Relaxed surfaces of NdTmSiO5 (P21/c)

Miller indices refer to the conventional cell with roughly a = 9.2 Å, b = 7.0 Å, c = 6.7 Å, beta = 107.5°. A slab's termination, or an adsorbate's site, needn't be the most stable one. Unless it was free, the lattice is the bulk crystal's, which may come from another functional.

A (10-1) slab with OH added as an adsorbate (1 H, 8 Nd, 41 O, 8 Si and 8 Tm atoms, net moment 1 μB), relaxed in r2SCAN with the first 46 atoms held:
66
Lattice="6.9042 0 0 0 9.5472 0 0 0 27.1805" pbc="T T F"
O 6.316 7.377 6.626
O 3.216 1.571 6.845
O 2.007 8.448 6.947
O 4.339 4.186 7.077
Nd 4.267 8.847 7.309
O 0.796 4.235 7.357
Si 0.588 8.041 7.582
Si 4.069 2.684 7.675
Tm 6 5.505 7.716
Nd 1.014 1.992 7.881
O 5.398 1.967 8.225
Tm 2.533 5.261 8.19
O 6.691 9.32 8.22
O 4.183 6.713 8.331
O 0.85 6.83 8.7
O 2.959 3.113 8.845
O 3.945 9.046 9.584
O 0.315 2.972 9.988
O 5.861 5.341 10.03
O 1.561 0.764 10.096
O 2.619 5.479 10.349
Nd 5.958 0.748 10.387
Tm 4.281 6.935 10.51
Si 2.823 9.538 10.696
Si 6.276 3.98 10.838
Nd 2.46 3.21 11.122
Tm 0.846 6.631 11.106
O 6.054 8.007 11.297
O 5.037 3.14 11.385
O 2.495 8.142 11.492
O 3.716 1.005 11.576
O 0.417 4.553 11.965
O 6.488 0.787 12.716
O 3.189 4.336 13.105
O 4.409 6.747 13.189
O 1.868 2.2 13.296
O 0.85 6.881 13.383
Nd 4.444 2.131 13.559
Tm 6.058 8.257 13.575
Si 0.628 1.361 13.843
Si 4.082 5.35 13.985
Tm 2.624 7.953 14.171
Nd 0.946 4.593 14.294
O 4.285 9.41 14.331
O 5.343 4.577 14.585
O 1.043 0 14.651
O 6.589 2.38 14.691
O 3.013 5.837 15.134
O 3.856 2.274 15.872
O 6.003 7.906 16.016
O 2.589 8.203 16.26
O 1.302 3.174 16.43
O 0.529 5.555 16.393
Tm 4.31 0.001 16.629
Nd 5.742 3.465 16.79
Si 2.714 2.59 17.016
Tm 0.81 9.34 16.964
Si 6.444 6.683 17.063
O 6.053 1.14 17.301
Nd 2.852 6.285 17.479
O 2.454 1.113 17.609
O 5.204 5.774 17.572
O 3.334 3.803 17.868
O 0.538 7.475 18.098
O 4.042 8.184 18.388
H 4.706 8.087 19.076

A (10-1) slab with OH added as an adsorbate (1 H, 8 Nd, 41 O, 8 Si and 8 Tm atoms, net moment 1 μB), relaxed in r2SCAN with the first 46 atoms held:
66
Lattice="6.9042 0 0 0 9.5472 0 0 0 27.1805" pbc="T T F"
O 6.316 7.377 6.626
O 3.216 1.571 6.845
O 2.007 8.448 6.947
O 4.339 4.186 7.077
Nd 4.267 8.847 7.309
O 0.796 4.235 7.357
Si 0.588 8.041 7.582
Si 4.069 2.684 7.675
Tm 6 5.505 7.716
Nd 1.014 1.992 7.881
O 5.398 1.967 8.225
Tm 2.533 5.261 8.19
O 6.691 9.32 8.22
O 4.183 6.713 8.331
O 0.85 6.83 8.7
O 2.959 3.113 8.845
O 3.945 9.046 9.584
O 0.315 2.972 9.988
O 5.861 5.341 10.03
O 1.561 0.764 10.096
O 2.619 5.479 10.349
Nd 5.958 0.748 10.387
Tm 4.281 6.935 10.51
Si 2.823 9.538 10.696
Si 6.276 3.98 10.838
Nd 2.46 3.21 11.122
Tm 0.846 6.631 11.106
O 6.054 8.007 11.297
O 5.037 3.14 11.385
O 2.495 8.142 11.492
O 3.716 1.005 11.576
O 0.417 4.553 11.965
O 6.488 0.787 12.716
O 3.189 4.336 13.105
O 4.409 6.747 13.189
O 1.868 2.2 13.296
O 0.85 6.881 13.383
Nd 4.444 2.131 13.559
Tm 6.058 8.257 13.575
Si 0.628 1.361 13.843
Si 4.082 5.35 13.985
Tm 2.624 7.953 14.171
Nd 0.946 4.593 14.294
O 4.285 9.41 14.331
O 5.343 4.577 14.585
O 1.043 0 14.651
O 6.615 2.377 14.717
O 2.958 5.831 15.098
O 3.922 2.216 15.849
O 6.017 8.059 15.984
O 0.286 5.623 16.306
O 2.72 8.164 16.367
Tm 4.376 0.062 16.484
O 1.558 3.362 16.496
Nd 5.901 3.416 16.886
Si 6.317 6.799 17.036
Tm 0.884 9.352 16.966
Si 2.893 2.596 17.077
O 6.106 1.111 17.319
Nd 2.573 5.964 17.389
O 4.937 6.222 17.613
O 2.55 1.117 17.652
O 3.712 3.685 17.932
O 0.543 7.475 18.033
O 0.874 4.165 18.493
H 1.309 3.506 19.055

A (10-1) slab with OH added as an adsorbate (1 H, 8 Nd, 41 O, 8 Si and 8 Tm atoms, net moment 1 μB), relaxed in r2SCAN with the first 46 atoms held:
66
Lattice="6.9042 0 0 0 9.5472 0 0 0 27.1805" pbc="T T F"
O 6.316 7.377 6.626
O 3.216 1.571 6.845
O 2.007 8.448 6.947
O 4.339 4.186 7.077
Nd 4.267 8.847 7.309
O 0.796 4.235 7.357
Si 0.588 8.041 7.582
Si 4.069 2.684 7.675
Tm 6 5.505 7.716
Nd 1.014 1.992 7.881
O 5.398 1.967 8.225
Tm 2.533 5.261 8.19
O 6.691 9.32 8.22
O 4.183 6.713 8.331
O 0.85 6.83 8.7
O 2.959 3.113 8.845
O 3.945 9.046 9.584
O 0.315 2.972 9.988
O 5.861 5.341 10.03
O 1.561 0.764 10.096
O 2.619 5.479 10.349
Nd 5.958 0.748 10.387
Tm 4.281 6.935 10.51
Si 2.823 9.538 10.696
Si 6.276 3.98 10.838
Nd 2.46 3.21 11.122
Tm 0.846 6.631 11.106
O 6.054 8.007 11.297
O 5.037 3.14 11.385
O 2.495 8.142 11.492
O 3.716 1.005 11.576
O 0.417 4.553 11.965
O 6.488 0.787 12.716
O 3.189 4.336 13.105
O 4.409 6.747 13.189
O 1.868 2.2 13.296
O 0.85 6.881 13.383
Nd 4.444 2.131 13.559
Tm 6.058 8.257 13.575
Si 0.628 1.361 13.843
Si 4.082 5.35 13.985
Tm 2.624 7.953 14.171
Nd 0.946 4.593 14.294
O 4.285 9.41 14.331
O 5.343 4.577 14.585
O 1.043 0 14.651
O 6.614 2.362 14.743
O 2.967 5.88 15.081
O 3.954 2.21 15.941
O 2.061 3.326 15.989
O 6.068 7.924 15.971
O 0.356 5.426 16.445
O 2.73 8.125 16.381
Tm 4.324 0.083 16.493
Nd 5.828 3.35 16.93
Tm 0.868 9.288 16.952
Si 6.379 6.695 17.051
O 6.08 1.023 17.32
Si 2.676 2.644 17.354
Nd 2.673 5.954 17.352
O 2.537 1.035 17.644
O 5.001 6.113 17.632
O 3.759 3.64 18.05
O 0.6 7.389 18.036
O 1.205 3.218 18.23
H 1.165 2.818 19.104

A (10-1) slab with OH added as an adsorbate (1 H, 8 Nd, 41 O, 8 Si and 8 Tm atoms, net moment 1 μB), relaxed in r2SCAN with the first 46 atoms held:
66
Lattice="6.9042 0 0 0 9.5472 0 0 0 27.1805" pbc="T T F"
O 6.316 7.377 6.626
O 3.216 1.571 6.845
O 2.007 8.448 6.947
O 4.339 4.186 7.077
Nd 4.267 8.847 7.309
O 0.796 4.235 7.357
Si 0.588 8.041 7.582
Si 4.069 2.684 7.675
Tm 6 5.505 7.716
Nd 1.014 1.992 7.881
O 5.398 1.967 8.225
Tm 2.533 5.261 8.19
O 6.691 9.32 8.22
O 4.183 6.713 8.331
O 0.85 6.83 8.7
O 2.959 3.113 8.845
O 3.945 9.046 9.584
O 0.315 2.972 9.988
O 5.861 5.341 10.03
O 1.561 0.764 10.096
O 2.619 5.479 10.349
Nd 5.958 0.748 10.387
Tm 4.281 6.935 10.51
Si 2.823 9.538 10.696
Si 6.276 3.98 10.838
Nd 2.46 3.21 11.122
Tm 0.846 6.631 11.106
O 6.054 8.007 11.297
O 5.037 3.14 11.385
O 2.495 8.142 11.492
O 3.716 1.005 11.576
O 0.417 4.553 11.965
O 6.488 0.787 12.716
O 3.189 4.336 13.105
O 4.409 6.747 13.189
O 1.868 2.2 13.296
O 0.85 6.881 13.383
Nd 4.444 2.131 13.559
Tm 6.058 8.257 13.575
Si 0.628 1.361 13.843
Si 4.082 5.35 13.985
Tm 2.624 7.953 14.171
Nd 0.946 4.593 14.294
O 4.285 9.41 14.331
O 5.343 4.577 14.585
O 1.043 0 14.651
O 6.619 2.362 14.747
O 2.967 5.887 15.079
O 3.968 2.23 15.889
O 6.045 7.924 15.971
O 2.062 3.36 16.059
O 0.355 5.434 16.438
O 2.712 8.141 16.393
Tm 4.283 0.132 16.492
Nd 5.755 3.383 16.926
Tm 0.825 9.292 16.941
Si 6.36 6.689 17.039
O 6.051 1.035 17.318
Nd 2.646 5.977 17.341
Si 2.548 2.691 17.469
O 2.482 1.07 17.642
O 4.994 6.051 17.601
O 0.564 7.395 18.037
O 3.705 3.617 18.117
O 1.11 3.239 18.32
H 1.051 2.872 19.206

A (10-1) slab (8 Nd, 40 O, 8 Si and 8 Tm atoms), relaxed in r2SCAN with the first 46 atoms held:
64
Lattice="6.9042 0 0 0 9.5472 0 0 0 27.1805" pbc="T T F"
O 6.316 7.377 6.626
O 3.216 1.571 6.845
O 2.007 8.448 6.947
O 4.339 4.186 7.077
Nd 4.267 8.847 7.309
O 0.796 4.235 7.357
Si 0.588 8.041 7.582
Si 4.069 2.684 7.675
Tm 6 5.505 7.716
Nd 1.014 1.992 7.881
O 5.398 1.967 8.225
Tm 2.533 5.261 8.19
O 6.691 9.32 8.22
O 4.183 6.713 8.331
O 0.85 6.83 8.7
O 2.959 3.113 8.845
O 3.945 9.046 9.584
O 0.315 2.972 9.988
O 5.861 5.341 10.03
O 1.561 0.764 10.096
O 2.619 5.479 10.349
Nd 5.958 0.748 10.387
Tm 4.281 6.935 10.51
Si 2.823 9.538 10.696
Si 6.276 3.98 10.838
Nd 2.46 3.21 11.122
Tm 0.846 6.631 11.106
O 6.054 8.007 11.297
O 5.037 3.14 11.385
O 2.495 8.142 11.492
O 3.716 1.005 11.576
O 0.417 4.553 11.965
O 6.488 0.787 12.716
O 3.189 4.336 13.105
O 4.409 6.747 13.189
O 1.868 2.2 13.296
O 0.85 6.881 13.383
Nd 4.444 2.131 13.559
Tm 6.058 8.257 13.575
Si 0.628 1.361 13.843
Si 4.082 5.35 13.985
Tm 2.624 7.953 14.171
Nd 0.946 4.593 14.294
O 4.285 9.41 14.331
O 5.343 4.577 14.585
O 1.043 0 14.651
O 6.589 2.369 14.693
O 2.959 5.842 15.096
O 3.947 2.229 15.836
O 6.053 8.057 15.983
O 2.722 8.175 16.35
Tm 4.371 0.081 16.49
O 1.508 3.375 16.455
O 0.213 5.567 16.459
Nd 5.891 3.347 16.8
Si 2.835 2.656 17.006
Tm 0.903 9.382 16.964
Si 6.316 6.845 17.099
O 6.108 1.106 17.325
Nd 2.637 6.039 17.371
O 2.564 1.154 17.603
O 4.899 6.438 17.735
O 3.687 3.769 17.837
O 0.589 7.508 18.055

A (10-1) slab with OH added as an adsorbate (1 H, 8 Nd, 41 O, 8 Si and 8 Tm atoms, net moment 1 μB), relaxed in HSE06+D4 with the first 46 atoms held:
66
Lattice="6.9042 0 0 0 9.5472 0 0 0 27.1805" pbc="T T F"
O 6.316 7.377 6.626
O 3.216 1.571 6.845
O 2.007 8.448 6.947
O 4.339 4.186 7.077
Nd 4.267 8.847 7.309
O 0.796 4.235 7.357
Si 0.588 8.041 7.582
Si 4.069 2.684 7.675
Tm 6 5.505 7.716
Nd 1.014 1.992 7.881
O 5.398 1.967 8.225
Tm 2.533 5.261 8.19
O 6.691 9.32 8.22
O 4.183 6.713 8.331
O 0.85 6.83 8.7
O 2.959 3.113 8.845
O 3.945 9.046 9.584
O 0.315 2.972 9.988
O 5.861 5.341 10.03
O 1.561 0.764 10.096
O 2.619 5.479 10.349
Nd 5.958 0.748 10.387
Tm 4.281 6.935 10.51
Si 2.823 9.538 10.696
Si 6.276 3.98 10.838
Nd 2.46 3.21 11.122
Tm 0.846 6.631 11.106
O 6.054 8.007 11.297
O 5.037 3.14 11.385
O 2.495 8.142 11.492
O 3.716 1.005 11.576
O 0.417 4.553 11.965
O 6.488 0.787 12.716
O 3.189 4.336 13.105
O 4.409 6.747 13.189
O 1.868 2.2 13.296
O 0.85 6.881 13.383
Nd 4.444 2.131 13.559
Tm 6.058 8.257 13.575
Si 0.628 1.361 13.843
Si 4.082 5.35 13.985
Tm 2.624 7.953 14.171
Nd 0.946 4.593 14.294
O 4.285 9.41 14.331
O 5.343 4.577 14.585
O 1.043 0 14.651
O 6.607 2.392 14.693
O 3.007 5.831 15.123
O 3.875 2.274 15.871
O 5.989 7.872 16.004
O 2.574 8.186 16.247
O 1.327 3.158 16.354
O 0.514 5.514 16.382
Tm 4.319 9.51 16.631
Nd 5.763 3.429 16.759
Si 2.715 2.536 16.987
Si 6.422 6.636 17.037
Tm 0.789 9.299 16.955
O 6.053 1.121 17.266
O 5.183 5.713 17.532
Nd 2.833 6.282 17.453
O 2.446 1.078 17.577
O 3.169 3.806 17.845
O 0.513 7.428 18.073
O 4.036 8.14 18.368
H 4.701 8.027 19.047

A (10-1) slab with OH added as an adsorbate (1 H, 8 Nd, 41 O, 8 Si and 8 Tm atoms, net moment 1 μB), relaxed in HSE06+D4 with the first 46 atoms held:
66
Lattice="6.9042 0 0 0 9.5472 0 0 0 27.1805" pbc="T T F"
O 6.316 7.377 6.626
O 3.216 1.571 6.845
O 2.007 8.448 6.947
O 4.339 4.186 7.077
Nd 4.267 8.847 7.309
O 0.796 4.235 7.357
Si 0.588 8.041 7.582
Si 4.069 2.684 7.675
Tm 6 5.505 7.716
Nd 1.014 1.992 7.881
O 5.398 1.967 8.225
Tm 2.533 5.261 8.19
O 6.691 9.32 8.22
O 4.183 6.713 8.331
O 0.85 6.83 8.7
O 2.959 3.113 8.845
O 3.945 9.046 9.584
O 0.315 2.972 9.988
O 5.861 5.341 10.03
O 1.561 0.764 10.096
O 2.619 5.479 10.349
Nd 5.958 0.748 10.387
Tm 4.281 6.935 10.51
Si 2.823 9.538 10.696
Si 6.276 3.98 10.838
Nd 2.46 3.21 11.122
Tm 0.846 6.631 11.106
O 6.054 8.007 11.297
O 5.037 3.14 11.385
O 2.495 8.142 11.492
O 3.716 1.005 11.576
O 0.417 4.553 11.965
O 6.488 0.787 12.716
O 3.189 4.336 13.105
O 4.409 6.747 13.189
O 1.868 2.2 13.296
O 0.85 6.881 13.383
Nd 4.444 2.131 13.559
Tm 6.058 8.257 13.575
Si 0.628 1.361 13.843
Si 4.082 5.35 13.985
Tm 2.624 7.953 14.171
Nd 0.946 4.593 14.294
O 4.285 9.41 14.331
O 5.343 4.577 14.585
O 1.043 0 14.651
O 6.612 2.381 14.702
O 2.954 5.832 15.089
O 3.93 2.21 15.826
O 6.025 8.062 15.969
O 0.278 5.618 16.293
O 2.721 8.165 16.357
Tm 4.379 0.061 16.47
O 1.561 3.377 16.474
Nd 5.899 3.394 16.847
Si 2.894 2.604 17.037
Si 6.316 6.801 17.016
Tm 0.885 9.351 16.951
O 6.109 1.107 17.293
Nd 2.583 5.975 17.359
O 2.546 1.132 17.619
O 4.928 6.251 17.593
O 3.725 3.692 17.882
O 0.551 7.467 18.008
O 0.885 4.109 18.445
H 1.326 3.436 18.985

A (10-1) slab (8 Nd, 40 O, 8 Si and 8 Tm atoms), relaxed in HSE06+D4 with the first 46 atoms held:
64
Lattice="6.9042 0 0 0 9.5472 0 0 0 27.1805" pbc="T T F"
O 6.316 7.377 6.626
O 3.216 1.571 6.845
O 2.007 8.448 6.947
O 4.339 4.186 7.077
Nd 4.267 8.847 7.309
O 0.796 4.235 7.357
Si 0.588 8.041 7.582
Si 4.069 2.684 7.675
Tm 6 5.505 7.716
Nd 1.014 1.992 7.881
O 5.398 1.967 8.225
Tm 2.533 5.261 8.19
O 6.691 9.32 8.22
O 4.183 6.713 8.331
O 0.85 6.83 8.7
O 2.959 3.113 8.845
O 3.945 9.046 9.584
O 0.315 2.972 9.988
O 5.861 5.341 10.03
O 1.561 0.764 10.096
O 2.619 5.479 10.349
Nd 5.958 0.748 10.387
Tm 4.281 6.935 10.51
Si 2.823 9.538 10.696
Si 6.276 3.98 10.838
Nd 2.46 3.21 11.122
Tm 0.846 6.631 11.106
O 6.054 8.007 11.297
O 5.037 3.14 11.385
O 2.495 8.142 11.492
O 3.716 1.005 11.576
O 0.417 4.553 11.965
O 6.488 0.787 12.716
O 3.189 4.336 13.105
O 4.409 6.747 13.189
O 1.868 2.2 13.296
O 0.85 6.881 13.383
Nd 4.444 2.131 13.559
Tm 6.058 8.257 13.575
Si 0.628 1.361 13.843
Si 4.082 5.35 13.985
Tm 2.624 7.953 14.171
Nd 0.946 4.593 14.294
O 4.285 9.41 14.331
O 5.343 4.577 14.585
O 1.043 0 14.651
O 6.584 2.373 14.678
O 2.956 5.843 15.089
O 3.952 2.225 15.814
O 6.061 8.056 15.967
O 2.725 8.178 16.34
O 1.505 3.367 16.412
O 0.211 5.559 16.446
Tm 4.374 0.081 16.475
Nd 5.89 3.337 16.769
Tm 0.903 9.381 16.95
Si 2.833 2.66 16.969
Si 6.319 6.842 17.078
O 6.11 1.105 17.297
Nd 2.649 6.053 17.347
O 2.564 1.161 17.572
O 4.898 6.45 17.711
O 3.682 3.778 17.79
O 0.595 7.502 18.029
